Relaxed structures from a DFT study of interstitial S at the asymmetric 70° grain boundary (10 -6 -4 1)/(8 -6 -2 -9) in hcp Ru

They can include metastable forms and reference structures, such as a clean host or a free molecule. Learned potentials proposed many of the starting structures, and made any amorphous part.

The boundary with its guest (Ru236S2), relaxed in r2SCAN:
238
Lattice="9.7382 0 0.0055 4.1066 10.3436 0.0044 1.9624 -4.4304 32.5204" pbc="T T T"
Ru 10.284 10.168 0.025
Ru 6.54 8.139 0.328
Ru 3.917 8.468 0.282
Ru 9.91 6.449 0.5
Ru 2.791 6.106 0.58
Ru 8.811 4.071 0.781
Ru 6.187 4.407 0.77
Ru 2.437 2.388 1.038
Ru 5.051 2.036 1.095
Ru 1.311 0.016 1.34
Ru 8.423 0.318 1.307
Ru 8.784 8.681 1.608
Ru 11.389 8.313 1.687
Ru 7.671 6.313 1.895
Ru 5.032 6.607 1.905
Ru 11.061 4.593 2.118
Ru 3.951 4.247 2.171
Ru 9.936 2.183 2.409
Ru 7.345 2.483 2.374
Ru 6.146 0.201 2.709
Ru 3.548 0.52 2.684
Ru 6.524 8.548 2.928
Ru 3.91 8.852 2.893
Ru 9.863 6.832 3.222
Ru 6.368 4.636 3.326
Ru 12.444 6.525 3.257
Ru 8.859 4.401 3.424
Ru 5.102 2.331 3.738
Ru 2.425 2.632 3.679
Ru 1.313 0.306 4.035
Ru 8.384 0.672 3.97
Ru 8.792 9.049 4.267
Ru 11.36 8.686 4.371
Ru 4.692 5.644 4.596
Ru 7.524 6.729 4.555
Ru 10.853 5.092 4.863
Ru 9.944 2.537 5.039
Ru 7.312 2.809 5.022
S 3.145 4.199 5.045
Ru 5.039 7.985 5.042
Ru 3.604 0.932 5.467
Ru 6.13 0.519 5.618
Ru 8.61 4.787 5.971
Ru 9.616 7.266 6.059
Ru 5.104 3.239 6.222
Ru 12.187 7.11 6.173
Ru 7.148 8.771 6.191
Ru 8.584 0.597 6.519
Ru 6.26 5.818 6.62
Ru 1.402 0.515 6.668
Ru 2.388 2.985 6.765
Ru 13.873 8.861 7.114
Ru 3.729 5.309 7.157
Ru 9.587 2.735 7.491
Ru 11.255 9.023 7.462
Ru 10.689 5.175 7.556
Ru 6.969 2.212 7.787
Ru 7.837 7.258 8.099
Ru 4.748 -0.652 8.232
Ru 4.311 1.924 8.254
Ru 8.09 4.675 8.312
Ru 5.523 4.256 8.685
Ru 5.155 6.876 8.654
Ru 2.118 -1.071 8.759
Ru 1.724 1.601 8.931
Ru 12.208 6.568 9.105
Ru 2.845 3.919 9.183
Ru 8.845 1.203 9.37
Ru 13.33 8.926 9.525
Ru 9.607 6.188 9.719
Ru 10.013 3.573 9.819
Ru 6.239 0.822 9.871
Ru 10.705 8.596 9.934
Ru 7.345 3.153 10.266
Ru 6.944 5.835 10.266
Ru 3.607 0.43 10.431
Ru 8.093 8.204 10.484
Ru 4.346 5.468 10.717
Ru 4.728 2.801 10.771
Ru 10.742 0.094 11.001
Ru 5.469 7.863 11.067
Ru 11.504 5.097 11.291
Ru 11.872 2.453 11.375
Ru 8.067 -0.277 11.554
Ru 12.579 7.467 11.586
Ru 8.853 4.728 11.829
Ru 9.225 2.081 11.87
Ru 5.472 -0.638 12.071
Ru 9.975 7.104 12.131
Ru 6.593 1.72 12.391
Ru 6.228 4.341 12.361
Ru 2.863 -0.994 12.615
Ru 7.352 6.733 12.673
Ru 3.988 1.362 12.928
Ru 3.615 3.982 12.893
Ru 9.971 -1.362 13.164
Ru 4.727 6.366 13.189
Ru 10.721 3.612 13.427
Ru 11.097 0.996 13.474
Ru 7.36 -1.738 13.693
Ru 11.844 5.987 13.739
Ru 8.476 0.624 14.008
Ru 8.096 3.237 13.957
Ru 8.847 8.242 14.231
Ru 9.222 5.624 14.274
Ru 5.856 0.259 14.542
Ru 5.48 2.875 14.495
Ru 6.598 5.253 14.804
Ru 6.219 7.871 14.765
Ru 2.861 2.511 15.032
Ru 3.235 -0.112 15.076
Ru 3.98 4.879 15.343
Ru 13.341 7.494 15.297
Ru 10.349 -0.471 15.62
Ru 9.973 2.141 15.571
Ru 10.716 7.129 15.836
Ru 11.095 4.516 15.877
Ru 7.353 1.774 16.11
Ru 7.73 -0.844 16.156
Ru 8.473 4.146 16.41
Ru 8.096 6.764 16.364
Ru 4.73 1.403 16.643
Ru 5.11 -1.209 16.684
Ru 5.852 3.779 16.949
Ru 5.476 6.39 16.901
Ru 2.485 -1.574 17.223
Ru 11.846 1.04 17.177
Ru 12.591 6.031 17.444
Ru 12.965 3.409 17.488
Ru 9.227 0.666 17.716
Ru 9.606 -1.952 17.755
Ru 10.346 3.044 18.025
Ru 9.97 5.661 17.978
Ru 6.604 0.295 18.246
Ru 6.979 -2.322 18.289
Ru 7.35 5.295 18.512
Ru 7.73 2.683 18.564
Ru 3.981 -0.068 18.782
Ru 8.466 7.657 18.827
Ru 4.729 4.924 19.046
Ru 5.104 2.308 19.093
Ru 11.098 -0.447 19.332
Ru 5.855 7.281 19.357
Ru 12.211 1.938 19.628
Ru 11.838 4.558 19.593
Ru 8.474 -0.813 19.848
Ru 12.963 6.914 19.905
Ru 9.232 4.199 20.129
Ru 9.597 1.579 20.159
Ru 5.85 -1.184 20.389
Ru 10.353 6.557 20.449
Ru 6.973 1.192 20.691
Ru 6.601 3.838 20.65
Ru 3.246 -1.547 20.934
Ru 7.759 6.197 20.966
Ru 3.954 3.467 21.146
Ru 4.322 0.823 21.229
Ru 10.357 -1.943 21.453
Ru 5.084 5.825 21.519
Ru 11.098 3.118 21.749
Ru 11.479 0.451 21.803
Ru 7.732 -2.284 22.036
Ru 12.218 5.49 22.089
Ru 8.882 0.084 22.254
Ru 8.48 2.767 22.254
Ru 5.121 -2.676 22.586
Ru 9.586 5.097 22.649
Ru 5.813 2.346 22.701
Ru 6.219 -0.269 22.801
Ru 2.495 -3.006 22.995
Ru 6.981 4.717 23.15
Ru 12.981 2.001 23.337
Ru 3.618 -0.649 23.415
Ru 14.102 4.318 23.589
Ru 10.303 1.663 23.835
Ru 13.708 6.991 23.761
Ru 10.67 -0.956 23.866
Ru 7.736 1.244 24.208
Ru 11.514 3.995 24.266
Ru 11.077 6.572 24.288
Ru 7.988 -1.338 24.421
Ru 8.857 3.707 24.734
Ru 5.137 0.744 24.965
Ru 6.239 3.184 25.029
Ru 4.571 -3.103 25.058
Ru 1.953 -2.941 25.406
Ru 12.096 0.611 25.363
Ru 13.438 2.934 25.755
Ru 9.566 0.101 25.9
Ru 14.423 5.405 25.853
Ru 7.242 5.322 26.001
Ru 8.677 -2.852 26.329
Ru 3.639 -1.19 26.347
Ru 10.722 2.681 26.298
Ru 6.209 -1.346 26.461
Ru 7.215 1.132 26.55
Ru 9.696 5.401 26.902
Ru 12.221 4.987 27.053
Ru 10.786 -2.065 27.479
S 12.662 1.715 27.486
Ru 8.514 3.111 27.498
Ru 5.881 3.382 27.481
Ru 4.973 0.827 27.657
Ru 11.134 0.276 27.924
Ru 8.302 -0.81 27.965
Ru 4.465 -2.766 28.149
Ru 7.034 -3.129 28.253
Ru 14.513 5.614 28.485
Ru 7.442 5.247 28.55
Ru 13.401 3.288 28.842
Ru 10.723 3.589 28.782
Ru 6.967 1.519 29.096
Ru 9.458 1.284 29.194
Ru 5.963 -0.913 29.298
Ru 3.382 -0.606 29.263
Ru 11.916 -2.932 29.627
Ru 9.301 -2.628 29.592
Ru 12.277 5.4 29.836
Ru 9.68 5.719 29.811
Ru 8.48 3.436 30.146
Ru 5.889 3.736 30.111
Ru 11.875 1.672 30.349
Ru 4.765 1.326 30.403
Ru 10.794 -0.687 30.616
Ru 8.154 -0.393 30.626
Ru 4.437 -2.394 30.834
Ru 7.042 -2.762 30.912
Ru 7.402 5.602 31.213
Ru 14.515 5.903 31.18
Ru 10.775 3.883 31.425
Ru 13.389 3.532 31.482
Ru 9.639 1.512 31.75
Ru 7.015 1.849 31.74
Ru 13.034 -0.187 31.94
Ru 5.915 -0.529 32.02
Ru 11.908 -2.548 32.239
Ru 9.285 -2.219 32.192
Ru 5.541 -4.248 32.495
